Relaxed structures: PbW on amorphous HfO2

The learned potential PET-MAD made the oxide and the electrode by melting and quenching. DFT then relaxed the atoms toward forces of 0.1 eV/Å.

A periodic stack of oxide and electrode (Hf42O84Pb27W26), relaxed in r2SCAN:
179
Lattice="10.5 0 0 0 10.5 0 0 0 27.2817" pbc="T T T"
O 9.595 0.569 0.094
O 6.815 1.346 0.062
O 6.078 5.334 0.107
O 3.919 3.954 0.227
Hf 2.854 2.178 0.297
O 1.464 6.263 0.286
Hf 6.217 3.25 0.739
O 8.184 3.882 0.735
Hf 5.392 0.153 0.779
Hf 5.657 7.313 0.875
O 4.138 9 0.887
O 1.338 8.8 0.965
O 6.864 9.196 1.087
O 9.683 5.867 1.174
O 3.782 6.559 1.156
O 9.411 8.606 1.389
O 2.029 0.81 1.566
O 4.64 1.97 1.597
Hf 10.278 3.966 1.604
Hf 0.037 10.367 1.724
O 1.887 3.393 1.8
O 7.335 6.576 1.881
Hf 0.406 7.238 2.041
Hf 3.417 4.851 2.169
O 10.243 1.998 2.349
O 5.426 4.48 2.313
O 6.997 2.57 2.713
O 5.429 0.018 2.847
Hf 7.811 8.515 2.839
O 8.67 10.479 2.846
O 0.852 5.338 3.04
O 5.468 7.925 2.991
Hf 3.864 9.11 3.05
O 2.2 7.817 3.249
Hf 1.857 1.831 3.384
Hf 7.087 4.898 3.422
O 8.993 4.016 3.591
Hf 5.286 1.951 3.728
O 9.5 7.574 3.694
Hf 8.651 1.751 3.751
O 3.474 3.162 3.765
O 0.803 10.464 3.755
O 3.673 5.704 3.937
O 3.409 0.533 4.097
O 7.176 6.477 4.617
O 0.731 2.706 4.767
O 5.911 3.991 4.799
O 7.408 8.971 4.807
O 6.882 1.271 4.902
Hf 0.267 4.601 4.851
Hf 2.589 7.039 5.118
O 3.888 8.694 5.126
O 9.31 0.905 5.496
Hf 4.056 4.282 5.499
O 1.991 5.135 5.733
Hf 8.901 7.356 5.738
Hf 5.836 7.696 5.717
O 0.862 7.974 5.681
Hf 0.422 9.975 5.685
O 4.36 2.138 5.917
Hf 3.868 0.238 6.078
O 9.575 5.549 6.079
O 4.419 6.312 6.213
Hf 7.609 10.411 6.229
O 9.28 9.191 6.639
O 5.635 9.809 6.624
O 2.01 0.082 6.673
O 7.263 7.452 6.986
Pb 7.921 3.84 7.965
Pb 3.398 4.81 8.557
Pb 8.066 0.914 9.169
Pb 2.143 7.479 9.35
Pb 10.158 4.665 9.78
Pb 6.063 4.92 10.067
Pb 6.448 8.268 10.456
Pb 0.461 0.928 10.605
Pb 9.633 7.885 10.663
Pb 5.375 1.133 10.857
Pb 2.95 3.326 11.218
W 8 2.826 11.448
W 8.179 10.4 11.883
W 8.142 5.417 12.081
Pb 1.749 6.652 12.204
Pb 2.988 9.652 12.34
W 0.183 3.842 12.451
W 5.835 3.804 12.758
Pb 5.079 6.696 12.841
W 8.08 7.79 13.241
W 5.802 9.566 13.211
W 9.613 1.476 13.294
W 10.461 9.316 13.323
W 1.69 1.487 13.366
W 4.232 1.86 13.551
W 6.912 1.386 13.68
W 2.307 4.282 13.921
W 10.084 5.949 14.034
W 8.303 3.685 14.084
W 7.17 5.852 14.812
W 8.219 9.905 14.89
W 0.277 3.213 15.181
W 0.531 0.338 15.396
W 6.352 8.192 15.396
Pb 1.696 8.236 15.549
Pb 4.356 10.315 15.617
W 2.682 2.315 15.732
Pb 5.832 3.223 15.83
W 9.367 7.648 15.922
W 8.684 1.786 15.98
Pb 4.137 5.97 16.054
W 1.146 5.587 16.155
W 8.988 4.709 16.565
Pb 6.885 0.04 17.61
Pb 7.259 6.793 17.799
Pb 9.812 9.801 17.936
Pb 2.341 0.286 17.958
Pb 0.625 3.196 18.055
W 10.1 6.416 18.105
Pb 4.008 3.215 18.424
Pb 4.639 8.563 18.377
Pb 7.497 3.072 18.608
Pb 2.593 6.048 18.814
O 9.963 6.556 20.196
O 2.451 1.384 20.525
O 6.644 5.214 20.482
O 7.241 8.382 20.908
Hf 7.963 6.614 20.958
O 5.194 0.009 21.201
Hf 1.026 2.575 21.221
O 1.501 4.485 21.315
O 9.662 2.276 21.596
Hf 3.859 1.206 21.928
O 4.264 3.317 21.892
Hf 0.697 6.313 21.919
Hf 5.88 4.534 22.153
Hf 6.597 9.606 22.308
O 8.652 10.324 22.377
O 9.271 6.151 22.529
O 2.732 6.475 22.482
O 6.858 6.245 22.833
O 2.73 10.095 22.836
O 7.415 3.543 22.864
O 1.986 2.405 23.004
O 0.731 8.152 22.954
Hf 8.494 1.728 23.115
Hf 2.772 4.393 23.162
O 6.559 1.02 23.255
O 5.012 8.428 23.381
Hf 2.898 8.186 23.602
O 0.815 5.123 23.694
O 4.661 5.099 23.767
Hf 9.749 9.28 23.784
O 7.721 8.588 23.902
O 4.191 1.419 24.029
Hf 8.554 4.967 23.972
O 0.207 0.573 24.24
O 9.354 3.132 24.463
Hf 2.432 0.648 24.604
Hf 6.313 7.415 24.638
O 8.258 0.857 25.159
Hf 5.91 1.226 25.208
O 2.751 4.234 25.239
O 7.025 5.476 25.169
O 2.138 6.962 25.204
O 2.696 9.333 25.388
O 9.522 5.733 25.624
O 9.637 8.864 25.675
Hf 4.738 4.874 25.808
Hf 1.03 5.325 25.757
Hf 10.058 1.829 25.864
O 5.854 3.174 25.857
O 6.131 9.832 25.915
O 4.712 7.052 26.033
O 1.565 1.623 26.138
O 4.132 0.997 26.537
O 7.315 7.605 26.559
Hf 8.118 9.661 26.646
O 0.212 3.609 26.92
Hf 2.681 7.856 27.008
Hf 8.122 5.805 27.157

A periodic stack of oxide and electrode (Hf42O84Pb27W26), relaxed in r2SCAN:
179
Lattice="10.5 0 0 0 10.5 0 0 0 27.5151" pbc="T T T"
O 3.737 9.518 0.002
O 4.36 3.883 0.143
Hf 10.352 4.305 0.147
O 10.175 9.276 0.119
O 5.801 5.844 0.452
O 8.273 7.501 0.547
Hf 0.09 0.708 0.585
O 2.06 7.526 0.633
O 6.315 9.314 0.614
O 8.346 0.653 0.681
Hf 3.633 5.827 0.662
Hf 6.733 4.077 1.039
Hf 10.441 7.414 1.013
O 4.421 1.42 1.223
Hf 2.761 2.906 1.152
Hf 6.438 7.509 1.415
O 0.806 3.233 1.713
O 8.636 3.449 1.874
O 10.224 5.592 1.883
Hf 3.076 9.027 1.937
O 1.378 10.038 1.872
O 4.419 7.373 2.088
O 3.117 4.748 2.264
O 10.118 0.963 2.545
O 6.434 2.678 2.562
Hf 8.15 1.38 2.654
O 9.719 8.273 2.75
O 6.275 5.276 2.852
O 3.006 2.352 3.095
O 6.611 0.218 3.217
Hf 4.877 1.488 3.245
Hf 10.138 4.023 3.333
O 7.014 7.803 3.312
O 3.874 10.184 3.307
O 2.108 8.36 3.692
Hf 0.247 9.812 3.68
Hf 2.737 4.102 4.23
O 8.609 2.672 4.311
O 8.724 5.228 4.313
O 1.04 5.382 4.27
Hf 5.288 6.688 4.26
Hf 8.819 7.227 4.342
Hf 6.932 4.059 4.45
O 8.833 0.068 4.514
O 4.906 3.242 4.546
O 0.93 2.969 4.618
O 3.495 5.983 4.77
O 1.508 0.205 5.002
Hf 6.804 9.614 5.029
O 10.469 8.088 5.143
O 5.062 8.514 5.118
O 5.106 0.703 5.233
Hf 1.727 7.114 5.176
Hf 3.396 9.832 5.375
O 6.247 5.586 5.493
O 7.802 8.054 5.723
Hf 8.459 1.506 6.058
Hf 1.484 1.864 6.204
O 6.835 2.833 6.216
O 3.013 3.33 6.173
Hf 4.782 2.299 6.416
O 2.658 8.339 6.421
O 7.237 0.132 6.663
O 3.237 0.864 6.786
O 10.178 1.631 6.947
Pb 9.96 5.153 7.85
Pb 1.986 6.802 8.823
Pb 1.434 3.102 9.248
Pb 7.882 7.5 9.321
Pb 5.207 2.334 9.679
Pb 4.843 7.5 9.895
Pb 3.143 10.27 9.909
Pb 7.602 4.245 10.094
Pb 9.301 1.699 10.17
Pb 0.096 9.28 10.21
Pb 6.719 10.2 10.539
Pb 10.265 6.025 10.897
Pb 3.613 4.589 10.992
W 2.47 7.478 11.765
W 1.618 2.32 12
W 4.482 1.097 12.36
W 8.314 8.402 12.398
W 7.038 2.091 12.451
Pb 6.447 6.255 12.622
W 4.605 8.886 12.623
W 2.033 10.265 12.7
W 9.81 0.363 12.809
W 9.554 3.22 12.796
W 1.255 5.001 13.146
W 0.307 8.14 13.07
W 3.793 6.219 13.46
W 9.106 6.029 13.636
W 6.862 10.214 13.699
W 3.565 3.258 13.791
W 7.491 4.051 14.273
W 1.264 2.129 14.458
W 3.676 0.331 14.637
W 5.85 2.033 14.749
W 2.399 8.07 14.65
W 8.805 1.356 14.854
W 8.768 8.733 14.941
W 0.461 10.031 15.149
W 9.983 4.043 15.359
W 2.159 4.896 15.396
Pb 5.25 8.349 15.44
W 0.308 6.848 15.542
Pb 5.092 4.888 16.038
Pb 8.092 6.203 16.531
Pb 3.486 2.46 16.915
Pb 7.071 10.336 16.983
Pb 7.495 2.957 17.175
Pb 0.081 1.694 17.306
Pb 2.675 9.888 17.276
Pb 2.768 6.794 17.55
Pb 10.131 8.681 17.819
Pb 0.276 4.947 17.999
Pb 5.87 7.37 18.303
Pb 8.949 2.157 20.199
O 0.022 0.453 20.724
O 2.537 5.358 20.812
O 3.162 1.766 21.031
O 10 6.801 20.965
Hf 0.662 5.161 21.141
O 8.124 8.746 21.146
Hf 10.164 9.026 21.356
O 0.372 3.132 21.558
O 6.901 1.403 21.77
O 5.242 3.824 21.837
Hf 4.181 5.683 21.846
O 4.043 7.694 21.82
Hf 1.479 1.316 21.913
O 8.635 4.57 22.126
Hf 4.848 1.773 22.199
O 1.513 9.605 22.31
O 5.161 10.197 22.265
Hf 8.343 6.779 22.433
Hf 7.281 9.966 22.461
O 6.254 6.029 22.57
Hf 3.504 9.269 22.824
O 9.24 10.243 23.021
O 9.903 7.892 23.099
Hf 6.839 4.097 23.224
O 0.903 5.184 23.164
O 3.15 0.935 23.397
O 6.894 8.246 23.46
Hf 10.088 3.646 23.628
O 3.618 5.771 23.689
O 0.754 1.951 23.816
O 5.634 2.509 23.976
O 8.358 5.78 24.215
O 8.303 2.929 24.366
Hf 5.5 6.993 24.454
O 4.092 8.569 24.603
Hf 10.321 9.252 24.561
O 5.945 4.915 24.95
O 2.964 3.502 25.079
Hf 1.936 5.415 25.066
O 1.31 7.414 25.073
Hf 2.237 1.516 25.225
O 1.673 9.999 25.329
O 0.252 4.232 25.415
O 8.978 8.213 25.533
O 9.421 0.254 25.738
Hf 4.871 3.326 25.69
O 6.873 0.2 25.935
O 4.169 1.336 25.885
O 6.558 7.468 26.03
Hf 8.191 1.865 26.089
Hf 8.264 6.325 26.117
Hf 2.7 8.356 26.146
O 3.626 6.497 26.167
O 10.177 6.267 26.895
O 6.428 2.524 27.032
Hf 8.128 9.392 26.953
O 9.822 2.408 27.091
O 8.173 4.576 27.146
Hf 5.263 0.401 27.257
O 1.82 1.591 27.283
O 1.936 4.751 27.335

A periodic stack of oxide and electrode (Hf42O84Pb27W26), relaxed in r2SCAN:
179
Lattice="10.5 0 0 0 10.5 0 0 0 27.4821" pbc="T T T"
Hf 3.207 9.437 0.064
Hf 8.293 9.845 0.168
Hf 3.204 4.276 0.256
Hf 5.522 6.985 0.478
O 9.806 8.552 0.542
O 1.9 0.587 0.551
O 1.671 5.665 0.942
O 4.466 0.411 0.977
O 7.047 0.942 1.1
O 9.861 2.971 1.246
O 1.759 8.291 1.224
O 6.8 8.75 1.178
O 4.543 3.044 1.376
O 6.971 5.818 1.385
O 1.903 3.037 1.531
O 9.562 5.609 1.492
O 4.249 8.247 1.577
O 4.24 5.628 1.758
O 9.35 0.088 1.904
Hf 0.517 4.444 2.328
Hf 2.822 1.24 2.356
Hf 8.542 1.887 2.431
Hf 2.824 7.01 2.492
Hf 0.016 8.982 2.514
Hf 5.901 10.073 2.469
O 7.386 3.628 2.71
Hf 5.507 4.232 2.787
O 1.461 10.425 2.997
Hf 8.116 5.933 3.262
O 8.916 7.753 3.306
O 4.17 0.117 3.468
O 7.149 0.863 3.54
O 2.158 5.082 3.541
O 0.982 7.313 3.47
O 5.996 5.899 3.774
O 9.652 4.714 3.938
O 9.861 2.067 3.954
O 2.237 2.109 4.14
O 3.38 7.72 4.298
O 6.181 9.197 4.304
O 4.862 3.381 4.471
O 10.054 9.687 4.533
Hf 0.999 0.563 4.965
Hf 1.684 6.41 5.207
Hf 2.84 3.659 5.334
O 7.799 6.512 5.323
Hf 4.235 9.421 5.274
Hf 7.223 0.224 5.438
Hf 9.146 8.034 5.423
Hf 9.68 3.209 5.57
Hf 5.582 6.299 5.728
O 1.005 4.45 5.816
O 3.532 5.582 5.8
O 2.438 10.07 5.825
O 7.739 2.277 5.884
O 5.437 0.627 6.084
O 0.255 7.279 6.227
O 0.289 1.841 6.357
Hf 5.681 2.826 6.385
O 5.011 8.012 6.524
O 8.176 9.361 6.513
O 3.744 2.827 6.817
O 6.043 4.71 6.786
Pb 2.609 1.06 9.014
Pb 3.372 7.116 9.032
Pb 8.192 3.969 9.295
Pb 0.771 4.396 9.278
Pb 7.995 9.347 9.32
Pb 6.192 1.555 9.362
Pb 4.074 3.998 9.849
Pb 0.781 8.875 9.925
Pb 9.851 1.321 10.278
Pb 4.585 9.481 10.593
Pb 6.14 6.306 10.668
Pb 9.271 6.695 10.964
W 1.874 2.709 11.495
W 4.54 1.692 11.727
Pb 2.03 6.184 11.737
W 2.064 0.081 11.944
W 6.575 3.531 11.852
W 9.408 3.825 12.187
Pb 7.519 9.689 12.456
W 4.244 4.391 13.14
W 10.468 8.907 13.108
W 0.08 1.409 13.168
Pb 4.905 7.471 13.312
W 7.643 1.842 13.458
W 1.204 3.99 13.7
W 4.582 10.409 13.715
W 2.857 1.927 13.774
W 10.071 6.028 13.797
W 7.44 4.888 13.859
W 5.462 2.783 14.579
W 2.445 6.342 14.633
W 1.743 9.83 14.557
Pb 8.095 7.74 14.832
W 9.199 3.293 14.921
W 9.538 0.067 15.014
W 4.939 5.387 15.433
W 0.526 7.583 15.708
W 3.683 8.626 15.709
W 0.962 1.888 15.774
W 3.045 3.748 15.833
W 3.571 0.902 16.027
Pb 6.571 0.397 16.07
W 0.568 4.759 16.069
Pb 7.531 4.512 17.012
Pb 5.997 7.495 17.31
Pb 1.453 9.903 17.645
Pb 9.195 1.794 17.712
Pb 2.804 6.404 17.721
Pb 8.896 8.899 17.766
Pb 4.962 3.092 17.97
Pb 4.639 10.048 18.439
Pb 1.648 3.067 18.456
Pb 10.007 5.996 18.46
O 0.161 7.939 20.653
O 2.785 9.652 20.917
Hf 0.816 9.762 21.025
O 9.174 3.638 21.214
O 4.365 1.456 21.304
O 3.061 4.19 21.319
O 0.875 1.431 21.414
O 6.203 9.076 21.444
O 9.34 10.311 21.468
O 8.171 6.488 21.633
O 4.38 6.969 21.626
O 7.474 1.484 21.727
O 6.299 4.221 21.736
Hf 2.61 2.384 21.939
Hf 4.347 9.965 22.047
Hf 9.469 1.894 22.064
Hf 6.249 7.151 22.142
Hf 5.811 2.426 22.42
Hf 3.073 5.737 22.447
Hf 10.105 7.257 22.402
Hf 8.082 4.606 22.553
Hf 7.713 10.031 22.664
O 1.125 5.986 22.887
O 0.904 8.97 22.969
O 2.752 0.765 23.301
O 5.8 0.386 23.373
O 8.866 8.417 23.493
O 4.189 2.837 23.565
O 9.365 3.192 23.695
O 1.675 3.291 23.662
O 6.693 5.923 23.795
O 6.418 8.354 23.832
O 3.833 9.022 23.806
O 8.653 0.802 23.924
O 9.315 5.815 23.905
O 4.016 5.47 24.104
O 6.803 3.298 24.208
Hf 2.009 9.744 24.462
Hf 0.381 4.587 24.596
Hf 7.954 7.216 24.944
Hf 2.915 2.144 24.986
Hf 5.52 9.675 25.131
Hf 5.468 4.761 25.154
Hf 8.267 2.233 25.302
O 1.204 0.956 25.424
O 1.232 5.912 25.743
O 3.732 0.246 25.819
O 6.507 0.871 25.909
O 7.516 8.913 26.011
O 9.583 3.746 26.124
O 4.374 3.101 26.22
O 1.784 8.622 26.172
O 6.807 6.013 26.303
O 1.821 3.311 26.395
O 9.264 6.559 26.458
O 4.779 8.439 26.587
O 9.249 1.024 26.747
O 4.402 5.613 26.787
O 7.081 3.328 26.982
Hf 0.666 7.135 27.178
Hf 0.571 1.891 27.254
Hf 5.659 1.883 27.389
Hf 8.352 4.992 27.433
